Relaxed point defects in BiIn2GaS6 (P21/m)

Each is one defect in a periodic cell, named by the atoms that it adds and removes. Nearby atoms may have rearranged, and its site needn't be the most stable one. Unless it was free, the lattice is the bulk crystal's, which may come from another functional.

One interstitial Cd atom (Bi6CdGa6In12S36, charge +2), relaxed in r2SCAN+rVV10:
61
Lattice="11.1858 0 -0.0145 0 11.3996 0 -5.5265 0 10.9693" pbc="T T T"
Cd 0.157 10.426 0.347
S 6.755 0.962 0.872
S 6.74 4.753 0.891
S 6.755 8.547 0.874
Ga 3.139 2.893 0.97
Ga 3.139 6.607 0.972
Ga 3.387 10.459 1.05
S 1.936 0.863 1.327
S 1.942 8.649 1.331
S 1.84 4.753 1.421
S 9.87 2.851 2.443
S 9.869 6.654 2.445
In 7.277 2.85 2.483
In 7.275 6.656 2.485
In 7.242 10.455 2.479
S 9.84 10.453 2.487
S 4.493 2.83 2.873
S 4.491 6.678 2.874
S 4.599 10.454 2.991
In 3.02 4.753 3.909
In 3.098 0.971 3.992
In 3.095 8.536 3.996
Bi -1.109 4.752 4.3
S 7.424 0.949 4.362
Bi -1.084 1.026 4.364
S 7.389 4.753 4.385
Bi -1.088 8.483 4.364
S 7.422 8.558 4.364
S 1.466 10.448 4.673
S 1.446 2.825 4.774
S 1.444 6.676 4.773
S 4.219 4.755 6.219
S 4.234 0.932 6.299
S 4.229 8.575 6.302
S -1.741 2.826 6.636
S -1.742 6.677 6.639
Bi 6.764 2.858 6.732
Bi 6.762 6.643 6.733
S -1.713 10.45 6.664
Bi 6.792 10.455 6.702
In 2.555 10.454 6.98
In 2.635 2.86 7.104
In 2.632 6.64 7.105
S 1.166 0.924 8.107
S 1.115 4.748 8.1
S 1.165 8.578 8.104
In -1.589 0.937 8.547
In -1.568 4.752 8.517
In -1.591 8.565 8.55
S -4.176 0.926 8.606
S -4.159 4.751 8.581
S -4.178 8.58 8.605
S 3.784 2.874 9.588
S 3.78 6.627 9.591
S 3.808 10.45 9.69
Ga 2.507 1.009 10.007
Ga 2.481 4.749 10.007
Ga 2.503 8.495 10.006
S -1.078 2.851 10.131
S -1.079 6.65 10.133
S -0.963 10.451 10.135

One interstitial Cd atom (Bi6CdGa6In12S36), loosely relaxed in r2SCAN+rVV10:
61
Lattice="11.1858 0 -0.0145 0 11.3996 0 -5.5265 0 10.9693" pbc="T T T"
S 6.73 0.96 0.772
S 6.802 4.752 0.779
S 6.731 8.543 0.773
Ga 3.281 2.853 0.89
Ga 3.277 6.652 0.889
Ga 3.247 10.454 0.972
S 1.992 0.97 1.34
S 1.997 4.752 1.278
S 1.988 8.539 1.332
In 7.333 10.451 2.34
S 9.838 2.804 2.378
In 7.268 2.855 2.406
In 7.269 6.648 2.406
S 9.838 6.699 2.38
S 9.895 10.447 2.353
S 4.601 2.857 2.826
S 4.598 6.65 2.824
S 4.607 10.45 2.858
In 3.076 0.961 3.803
In 3.056 4.751 3.775
In 3.072 8.54 3.802
Bi -1.108 4.749 4.218
Bi -1.122 0.924 4.269
S 7.377 0.882 4.273
S 7.41 4.754 4.274
Bi -1.128 8.574 4.277
S 7.373 8.619 4.276
S 1.451 2.852 4.611
S 1.449 6.644 4.607
S 1.444 10.448 4.59
S 4.199 0.933 6.148
S 4.213 4.751 6.113
S 4.194 8.565 6.15
Cd 6.557 10.448 6.199
S -1.741 2.86 6.515
S -1.748 6.642 6.517
Bi 6.78 2.823 6.656
Bi 6.768 6.681 6.665
S -1.887 10.45 6.656
In 2.606 2.863 6.92
In 2.599 6.635 6.918
In 2.545 10.448 6.89
S 1.061 0.964 7.916
S 1.089 4.747 7.927
S 1.058 8.532 7.916
In -1.605 0.957 8.43
S -4.208 4.747 8.414
In -1.61 8.544 8.429
In -1.613 4.75 8.454
S -4.048 1.554 8.908
S -4.05 7.939 8.917
Bi 6.202 10.45 9.039
S 3.714 2.862 9.437
S 3.712 6.633 9.439
S 3.495 10.447 9.442
Ga 2.336 1.085 9.833
Ga 2.428 4.747 9.835
Ga 2.336 8.411 9.833
S -0.937 2.875 10.034
S -0.938 6.625 10.034
S -1.083 10.449 10.057

One interstitial Cd atom (Bi6CdGa6In12S36, charge +1, atomic moments summing to 0.6 μB), relaxed in r2SCAN+rVV10:
61
Lattice="11.1858 0 -0.0145 0 11.3996 0 -5.5265 0 10.9693" pbc="T T T"
Cd 10.695 8.556 0.422
S 6.755 0.955 0.84
S 6.755 4.751 0.838
S 6.682 8.555 0.833
Ga 3.212 2.857 1.009
Ga 3.25 6.586 1.007
Ga 3.248 10.519 1.004
S 1.931 0.962 1.41
S 1.93 4.748 1.413
S 2.008 8.554 1.362
S 9.866 2.852 2.405
In 7.293 6.662 2.422
S 9.895 6.709 2.358
In 7.28 10.446 2.434
S 9.884 10.417 2.396
In 7.278 2.853 2.452
S 4.583 2.853 2.9
S 4.575 6.658 2.911
S 4.572 10.447 2.91
In 3.06 0.958 3.893
In 3.066 4.746 3.897
In 3.109 8.551 3.953
S 7.43 0.931 4.328
Bi -1.077 0.991 4.297
Bi -1.09 4.71 4.296
S 7.423 4.777 4.321
Bi -1.104 8.545 4.333
S 7.404 8.547 4.318
S 1.462 2.849 4.728
S 1.454 6.666 4.682
S 1.451 10.434 4.684
S 4.209 0.943 6.22
S 4.212 4.759 6.227
S 4.202 8.552 6.274
S -1.756 2.845 6.599
S -1.776 6.655 6.627
S -1.771 10.431 6.616
Bi 6.749 2.85 6.674
Bi 6.733 6.633 6.683
Bi 6.743 10.469 6.674
In 2.565 6.636 7.012
In 2.574 10.461 7.014
In 2.612 2.845 7.058
S 1.089 4.742 8.042
S 1.047 8.55 7.985
S 1.093 0.937 8.05
S -4.212 0.951 8.543
In -1.621 0.953 8.499
S -4.204 4.746 8.547
In -1.616 4.747 8.504
In -1.639 8.548 8.519
S -4.22 8.55 8.565
S 3.749 2.849 9.526
S 3.686 6.68 9.544
S 3.699 10.406 9.571
Ga 2.464 0.968 9.943
Ga 2.457 4.724 9.937
Ga 2.33 8.545 9.898
S -1.084 2.851 10.107
S -1.065 6.642 10.102
S -1.07 10.458 10.099
